Relaxed structures: P-3m1 TiS2(0001) on R-3m Bi2Te3(0001)

7 cells of TiS2(0001) on 4 of Bi2Te3(0001), with [1-540] along [1-210]; the film is strained by −2.7% and −2.7% in the plane and +2.5% along its normal. The learned potential PET-MAD placed the film on the substrate, for up to three pairs of terminations. DFT then relaxed up to 6 Å on each side of the interface, with the rest of the substrate held and the rest of the film rigid, and the same atoms of each slab alone.

The interface (24 Bi, 56 S, 36 Te and 28 Ti atoms), relaxed in r2SCAN+rVV10:
144
Lattice="8.7864 0 0 -4.3932 7.6092 0 0 0 67.2" pbc="T T F"
Te 0.007 0.005 7.457
Te 4.4 0.005 7.457
Te -2.189 3.81 7.457
Te 2.204 3.81 7.457
Bi 2.203 1.273 9.164
Bi 6.597 1.273 9.164
Bi 0.007 5.078 9.164
Bi 4.4 5.078 9.164
Te 0.003 2.54 11.228
Te 4.397 2.54 11.228
Te -2.193 6.345 11.228
Te 2.2 6.345 11.228
Bi 0 0 13.264
Bi 4.393 0 13.264
Bi -2.197 3.805 13.264
Bi 2.197 3.805 13.264
Te 2.197 1.268 14.983
Te 6.59 1.268 14.983
Te 0 5.073 14.983
Te 4.393 5.073 14.983
Te 0 2.536 17.996
Te 4.393 2.536 17.996
Te -2.197 6.341 17.996
Te 2.197 6.341 17.996
Bi 0 0 19.715
Bi 4.393 0 19.715
Bi -2.197 3.805 19.715
Bi 2.197 3.805 19.715
Te 2.197 1.268 21.753
Te 6.59 1.268 21.753
Te 0 5.073 21.753
Te 4.393 5.073 21.753
Bi 0 2.536 23.791
Bi 4.393 2.536 23.791
Bi -2.197 6.341 23.791
Bi 2.197 6.341 23.791
Te 0 0 25.51
Te 4.393 0 25.51
Te -2.197 3.805 25.51
Te 2.197 3.805 25.51
Te 2.197 1.268 28.523
Te 6.59 1.268 28.523
Te 0 5.073 28.523
Te 4.393 5.073 28.523
Bi 0 2.536 30.242
Bi 4.393 2.536 30.242
Bi -2.197 6.341 30.242
Bi 2.197 6.341 30.242
Te 8.779 0.003 32.271
Te -2.192 3.8 32.277
Te 2.187 3.816 32.274
Te -0.014 7.608 32.28
Bi 2.189 1.28 34.319
Bi 6.58 1.264 34.331
Bi -0.005 5.069 34.34
Bi 4.389 5.068 34.309
Te -0.026 2.525 36.041
Te 4.383 2.542 36.032
Te 2.214 6.329 36.032
Te -2.216 6.365 36.014
S -0.005 0.373 39.303
S 3.129 1.455 39.318
S 6.276 2.555 39.312
S 0.624 3.647 39.33
S 3.759 4.726 39.308
S 1.236 6.902 39.335
S -1.882 5.806 39.354
Ti 6.899 0.74 40.755
Ti 1.25 1.828 40.758
Ti 4.389 2.913 40.758
Ti -1.259 3.999 40.783
Ti 1.881 5.09 40.772
Ti 5.016 6.174 40.764
Ti -0.635 7.262 40.789
S 1.87 0.023 42.208
S 5.022 1.114 42.204
S -0.629 2.185 42.204
S 2.51 3.277 42.199
S 5.637 4.363 42.205
S 0.002 5.452 42.219
S 3.136 6.545 42.202
S -0.005 0.38 45.142
S 3.133 1.467 45.142
S 6.271 2.554 45.142
S 0.622 3.642 45.142
S 3.76 4.728 45.142
S -1.888 5.815 45.142
S 1.25 6.903 45.142
Ti 6.899 0.743 46.586
Ti 1.25 1.83 46.586
Ti 4.388 2.917 46.586
Ti -1.26 4.004 46.586
Ti 1.878 5.091 46.586
Ti 5.016 6.178 46.586
Ti -0.632 7.265 46.586
S 1.877 0.018 48.03
S 5.015 1.105 48.03
S -0.633 2.192 48.03
S 2.505 3.279 48.03
S 5.643 4.367 48.03
S -0.006 5.454 48.03
S 3.132 6.54 48.03
S -0.005 0.38 51.011
S 3.133 1.467 51.011
S 6.271 2.554 51.011
S 0.622 3.642 51.011
S 3.76 4.728 51.011
S -1.888 5.815 51.011
S 1.25 6.903 51.011
Ti 6.899 0.743 52.454
Ti 1.25 1.83 52.454
Ti 4.388 2.917 52.454
Ti -1.26 4.004 52.454
Ti 1.878 5.091 52.454
Ti 5.016 6.178 52.454
Ti -0.632 7.265 52.454
S 1.877 0.018 53.898
S 5.015 1.105 53.898
S -0.633 2.192 53.898
S 2.505 3.279 53.898
S 5.643 4.367 53.898
S -0.006 5.454 53.898
S 3.132 6.54 53.898
S -0.007 0.373 56.852
S 3.131 1.461 56.852
S 6.269 2.548 56.852
S 0.62 3.635 56.852
S 3.758 4.722 56.852
S -1.89 5.809 56.852
S 1.248 6.896 56.852
Ti 6.895 0.73 58.292
Ti 1.246 1.817 58.292
Ti 4.384 2.904 58.292
Ti -1.264 3.991 58.292
Ti 1.874 5.078 58.292
Ti 5.012 6.165 58.292
Ti -0.637 7.252 58.292
S 1.875 0.011 59.741
S 5.013 1.098 59.741
S -0.636 2.185 59.741
S 2.502 3.272 59.741
S 5.64 4.359 59.741
S -0.008 5.446 59.741
S 3.13 6.533 59.741

The strained slab of P-3m1 TiS2(0001) alone (56 S and 28 Ti atoms), relaxed in r2SCAN+rVV10:
84
Lattice="8.7864 0 0 -4.3932 7.6092 0 0 0 33.6" pbc="T T F"
S -0.01 0.377 6.58
S 3.128 1.465 6.581
S 6.266 2.551 6.58
S 0.618 3.639 6.581
S 3.756 4.725 6.581
S -1.893 5.813 6.581
S 1.244 6.9 6.583
Ti 6.899 0.739 8.029
Ti 1.251 1.827 8.027
Ti 4.388 2.913 8.031
Ti -1.261 3.999 8.029
Ti 1.878 5.088 8.031
Ti 5.016 6.174 8.028
Ti -0.634 7.262 8.03
S 1.874 0.015 9.469
S 5.012 1.102 9.47
S -0.635 2.19 9.468
S 2.502 3.276 9.469
S 5.641 4.363 9.47
S -0.009 5.45 9.468
S 3.131 6.537 9.47
S -0.012 0.379 12.421
S 3.126 1.466 12.421
S 6.264 2.553 12.421
S 0.616 3.64 12.421
S 3.754 4.727 12.421
S -1.894 5.814 12.421
S 1.244 6.901 12.421
Ti 6.893 0.741 13.864
Ti 1.244 1.829 13.864
Ti 4.382 2.916 13.864
Ti -1.266 4.003 13.864
Ti 1.872 5.09 13.864
Ti 5.01 6.177 13.864
Ti -0.639 7.264 13.864
S 1.871 0.017 15.308
S 5.009 1.104 15.308
S -0.64 2.191 15.308
S 2.498 3.278 15.308
S 5.636 4.365 15.308
S -0.012 5.452 15.308
S 3.126 6.539 15.308
S -0.012 0.379 18.289
S 3.126 1.466 18.289
S 6.264 2.553 18.289
S 0.616 3.64 18.289
S 3.754 4.727 18.289
S -1.894 5.814 18.289
S 1.244 6.901 18.289
Ti 6.893 0.741 19.733
Ti 1.244 1.829 19.733
Ti 4.382 2.916 19.733
Ti -1.266 4.003 19.733
Ti 1.872 5.09 19.733
Ti 5.01 6.177 19.733
Ti -0.639 7.264 19.733
S 1.871 0.017 21.177
S 5.009 1.104 21.177
S -0.64 2.191 21.177
S 2.498 3.278 21.177
S 5.636 4.365 21.177
S -0.012 5.452 21.177
S 3.126 6.539 21.177
S -0.014 0.372 24.131
S 3.124 1.459 24.131
S 6.262 2.546 24.131
S 0.614 3.633 24.131
S 3.752 4.72 24.131
S -1.897 5.807 24.131
S 1.241 6.894 24.131
Ti 6.888 0.728 25.57
Ti 1.24 1.815 25.57
Ti 4.378 2.902 25.57
Ti -1.271 3.989 25.57
Ti 1.867 5.076 25.57
Ti 5.005 6.163 25.57
Ti -0.643 7.25 25.57
S 1.868 0.009 27.02
S 5.006 1.096 27.02
S -0.642 2.183 27.02
S 2.496 3.27 27.02
S 5.634 4.357 27.02
S -0.014 5.444 27.02
S 3.124 6.531 27.02
